Relaxed crystal structures

LiNiZnGa (F-43m), relaxed in r2SCAN:
{"group": "F-43m", "cell": {"a": 5.815}, "sites": [["Ni", "4a", 0, 0, 0], ["Li", "4b", 0.5, 0.5, 0.5], ["Zn", "4c", 0.25, 0.25, 0.25], ["Ga", "4d", 0.75, 0.75, 0.75]]}

LiNi2Zn5 (P4/mmm), relaxed in r2SCAN:
{"group": "P4/mmm", "cell": {"a": 4.02, "c": 6.114}, "sites": [["Li", "1a", 0, 0, 0], ["Zn", "1d", 0.5, 0.5, 0.5], ["Ni", "1c", 0.5, 0.5, 0], ["Ni", "1b", 0, 0, 0.5], ["Zn", "4i", 0, 0.5, 0.2426]]}

LiNiZnAl (F-43m), relaxed in r2SCAN:
{"group": "F-43m", "cell": {"a": 5.82}, "sites": [["Ni", "4a", 0, 0, 0], ["Li", "4b", 0.5, 0.5, 0.5], ["Zn", "4c", 0.25, 0.25, 0.25], ["Al", "4d", 0.75, 0.75, 0.75]]}

Li3Ni4Zn4Ga5 (P-43m), relaxed in r2SCAN:
{"group": "P-43m", "cell": {"a": 5.857}, "sites": [["Ga", "1a", 0, 0, 0], ["Li", "3c", 0, 0.5, 0.5], ["Ni", "1b", 0.5, 0.5, 0.5], ["Ni", "3d", 0.5, 0, 0], ["Zn", "4e", 0.2545, 0.2545, 0.2545], ["Ga", "4e", 0.7431, 0.7431, 0.7431]]}

Li3Ni4Zn5Ga4 (P-43m), relaxed in r2SCAN:
{"group": "P-43m", "cell": {"a": 5.836}, "sites": [["Zn", "1a", 0, 0, 0], ["Li", "3c", 0, 0.5, 0.5], ["Ni", "1b", 0.5, 0.5, 0.5], ["Ni", "3d", 0.5, 0, 0], ["Zn", "4e", 0.2528, 0.2528, 0.2528], ["Ga", "4e", 0.7459, 0.7459, 0.7459]]}
